Relaxed structures: R-3m RbYS2(0001) on F-43m GaAs(111)A

4 cells of RbYS2(0001) on 4 of GaAs(111)A, with [11-20] along [10-1]; the film is strained by −1.3% and −1.3% in the plane and +0.9% along its normal. The learned potential PET-MAD placed the film on the substrate, for up to three pairs of terminations. DFT then relaxed up to 6 Å on each side of the interface, with the rest of the substrate held and the rest of the film rigid, and the same atoms of each slab alone.

The interface (28 As, 28 Ga, 12 Rb, 24 S and 12 Y atoms), relaxed in r2SCAN+rVV10:
104
Lattice="7.9899 0 0 3.9949 6.9194 0 0 0 60.48" pbc="T T F"
Ga 7.988 0.003 7.055
As 3.997 2.302 7.92
As 7.989 2.205 8.345
As 5.909 5.815 8.334
As 10.079 5.814 8.34
Ga 3.997 0.145 9.002
Ga 2.13 3.381 8.997
Ga 5.86 3.387 9.001
Ga 4.004 6.919 9.563
As 5.996 3.461 11.53
As 9.984 3.462 11.527
As 7.991 6.913 11.529
As 3.994 6.918 11.865
Ga 1.998 1.153 12.418
Ga 5.992 1.153 12.418
Ga 3.995 4.613 12.418
Ga 7.99 4.613 12.418
As 1.998 1.153 14.865
As 5.992 1.153 14.865
As 3.995 4.613 14.865
As 7.99 4.613 14.865
Ga 3.995 2.307 15.68
Ga 7.99 2.307 15.68
Ga 5.992 5.766 15.68
Ga 9.987 5.766 15.68
As 3.995 2.307 18.127
As 7.99 2.307 18.127
As 5.992 5.766 18.127
As 9.987 5.766 18.127
Ga 0 0 18.942
Ga 3.995 0 18.942
Ga 1.998 3.46 18.942
Ga 5.992 3.46 18.942
As 0 0 21.389
As 3.995 0 21.389
As 1.998 3.46 21.389
As 5.992 3.46 21.389
Ga 1.998 1.153 22.204
Ga 5.992 1.153 22.204
Ga 3.995 4.613 22.204
Ga 7.99 4.613 22.204
As 1.992 1.157 24.658
As 6.007 1.16 24.657
As 4.003 4.618 24.651
As 8.001 4.619 24.671
Ga 3.999 2.308 25.451
Ga 7.995 2.309 25.523
Ga 5.991 5.773 25.496
Ga 10.01 5.778 25.502
As 7.982 2.084 28.024
As 3.987 2.296 27.971
As 5.743 5.913 27.981
As 10.291 5.942 27.986
Ga 8.01 6.705 28.019
Ga 6.122 3.574 28.123
Ga 9.852 3.593 28.126
Rb 1.936 0.928 31.017
Rb 6.032 0.936 31.024
S 1.982 3.258 33.074
S 5.989 3.26 33.076
S 3.985 6.708 33.111
S 7.979 6.712 33.071
Y 3.986 2.122 34.562
Y 7.981 2.121 34.581
Y 5.986 5.543 34.558
Y 9.975 5.542 34.556
S 1.995 0.945 36.07
S 5.979 0.944 36.07
S 3.987 4.414 36.074
S 7.982 4.419 36.081
Rb 1.989 3.257 38.407
Rb 5.984 3.257 38.407
Rb 3.986 6.717 38.407
Rb 7.981 6.717 38.407
S 3.986 2.103 40.753
S 7.981 2.103 40.753
S 5.983 5.563 40.753
S 9.978 5.563 40.753
Y 1.989 0.951 42.249
Y 5.984 0.951 42.249
Y 3.987 4.411 42.249
Y 7.982 4.411 42.249
S 1.989 3.258 43.746
S 5.984 3.258 43.746
S 3.987 6.718 43.746
S 7.982 6.718 43.746
Rb 3.986 2.104 46.09
Rb 7.981 2.104 46.09
Rb 5.984 5.564 46.09
Rb 9.979 5.564 46.09
S 1.987 0.966 48.412
S 5.982 0.966 48.412
S 3.984 4.397 48.412
S 7.979 4.397 48.412
Y 1.986 3.273 49.934
Y 5.981 3.273 49.934
Y 3.983 6.697 49.901
Y 7.978 6.697 49.901
S 3.985 2.102 51.415
S 7.98 2.102 51.415
S 5.984 5.567 51.396
S 9.979 5.567 51.396
Rb 1.988 0.929 53.476
Rb 5.983 0.929 53.476

The strained slab of R-3m RbYS2(0001) alone (12 Rb, 24 S and 12 Y atoms), relaxed in r2SCAN+rVV10:
48
Lattice="7.9899 0 0 3.9949 6.9194 0 0 0 35.84" pbc="T T F"
Rb 1.989 0.98 6.737
Rb 5.984 0.98 6.737
S 3.986 6.728 8.739
S 7.981 6.728 8.739
S 1.988 3.268 8.754
S 5.983 3.268 8.754
Y 5.985 5.552 10.229
Y 9.979 5.552 10.229
Y 3.986 2.135 10.258
Y 7.982 2.135 10.258
S 1.99 0.949 11.737
S 5.985 0.949 11.737
S 3.988 4.434 11.74
S 7.983 4.434 11.74
Rb 1.99 3.268 14.08
Rb 5.985 3.268 14.08
Rb 3.987 6.728 14.08
Rb 7.982 6.728 14.08
S 3.987 2.113 16.426
S 7.982 2.113 16.426
S 5.984 5.573 16.426
S 9.979 5.573 16.426
Y 1.99 0.962 17.923
Y 5.985 0.962 17.923
Y 3.988 4.422 17.923
Y 7.983 4.422 17.923
S 1.99 3.268 19.419
S 5.985 3.268 19.419
S 3.988 6.728 19.419
S 7.983 6.728 19.419
Rb 3.987 2.115 21.763
Rb 7.982 2.115 21.763
Rb 5.985 5.574 21.763
Rb 9.98 5.574 21.763
S 1.988 0.976 24.086
S 5.983 0.976 24.086
S 3.985 4.407 24.085
S 7.98 4.407 24.085
Y 1.987 3.284 25.608
Y 5.982 3.284 25.608
Y 3.984 6.708 25.574
Y 7.979 6.708 25.574
S 3.986 2.112 27.089
S 7.981 2.112 27.089
S 5.985 5.578 27.069
S 9.98 5.578 27.069
Rb 1.99 0.94 29.149
Rb 5.984 0.94 29.149

The interface (28 As, 28 Ga, 12 Rb, 24 S and 12 Y atoms), relaxed in r2SCAN+rVV10:
104
Lattice="7.9899 0 0 3.9949 6.9194 0 0 0 60.48" pbc="T T F"
As 4.051 2.331 7.086
As 7.944 2.33 7.088
As 5.997 5.704 7.083
Ga 0.418 0.232 8.185
Ga 3.59 0.231 8.182
Ga 2.004 2.982 8.182
Ga 5.997 3.459 8.163
As 5.994 3.458 10.617
As 9.989 3.481 10.591
As 8.008 6.909 10.595
As 11.969 6.908 10.594
Ga 1.998 1.155 11.419
Ga 5.993 1.17 11.415
Ga 4.011 4.605 11.416
Ga 7.975 4.605 11.415
As 1.998 1.153 13.873
As 5.992 1.153 13.873
As 3.995 4.613 13.873
As 7.99 4.613 13.873
Ga 3.995 2.307 14.688
Ga 7.99 2.307 14.688
Ga 5.992 5.766 14.688
Ga 9.987 5.766 14.688
As 3.995 2.307 17.135
As 7.99 2.307 17.135
As 5.992 5.766 17.135
As 9.987 5.766 17.135
Ga 0 0 17.95
Ga 3.995 0 17.95
Ga 1.998 3.46 17.95
Ga 5.992 3.46 17.95
As 0 0 20.397
As 3.995 0 20.397
As 1.998 3.46 20.397
As 5.992 3.46 20.397
Ga 1.998 1.153 21.212
Ga 5.992 1.153 21.212
Ga 3.995 4.613 21.212
Ga 7.99 4.613 21.212
As 1.998 1.153 23.659
As 5.992 1.153 23.659
As 3.995 4.613 23.659
As 7.99 4.613 23.659
Ga 4.009 2.315 24.392
Ga 7.979 2.315 24.407
Ga 5.994 5.751 24.42
Ga 9.99 5.768 24.7
As 3.953 2.281 26.82
As 8.002 2.31 26.844
As 5.998 5.81 26.865
Ga 5.967 3.468 27.051
As 10.003 5.785 27.477
Ga 3.789 0.146 28.033
Ga 0.237 0.17 28.031
Ga 1.996 3.207 27.981
As 2.011 1.168 29.673
Rb 4.029 4.573 30.887
Rb 8.031 4.578 30.89
S 2.038 3.425 33.003
S 6.033 3.419 32.99
S 4.036 6.867 33.011
S 8.034 6.868 33.012
Y 4.036 2.244 34.464
Y 8.032 2.244 34.464
Y 6.036 5.738 34.496
Y 10.03 5.74 34.502
S 2.04 1.122 35.992
S 6.036 1.125 35.995
S 4.041 4.558 35.995
S 8.032 4.557 35.995
Rb 2.04 3.417 38.329
Rb 6.035 3.417 38.329
Rb 4.038 6.877 38.329
Rb 8.033 6.877 38.329
S 4.037 2.263 40.676
S 8.032 2.263 40.676
S 6.035 5.723 40.676
S 10.03 5.723 40.676
Y 2.041 1.111 42.172
Y 6.036 1.111 42.172
Y 4.038 4.571 42.172
Y 8.033 4.571 42.172
S 2.041 3.418 43.668
S 6.036 3.418 43.668
S 4.038 6.878 43.668
S 8.033 6.878 43.668
Rb 4.038 2.264 46.012
Rb 8.033 2.264 46.012
Rb 6.035 5.724 46.012
Rb 10.03 5.724 46.012
S 2.038 1.097 48.334
S 6.033 1.097 48.334
S 4.036 4.585 48.335
S 8.031 4.585 48.335
Y 2.037 3.397 49.824
Y 6.032 3.397 49.824
Y 4.035 6.893 49.857
Y 8.03 6.893 49.857
S 4.038 2.268 51.319
S 8.033 2.268 51.319
S 6.034 5.721 51.338
S 10.029 5.721 51.338
Rb 4.038 4.549 53.398
Rb 8.032 4.549 53.398
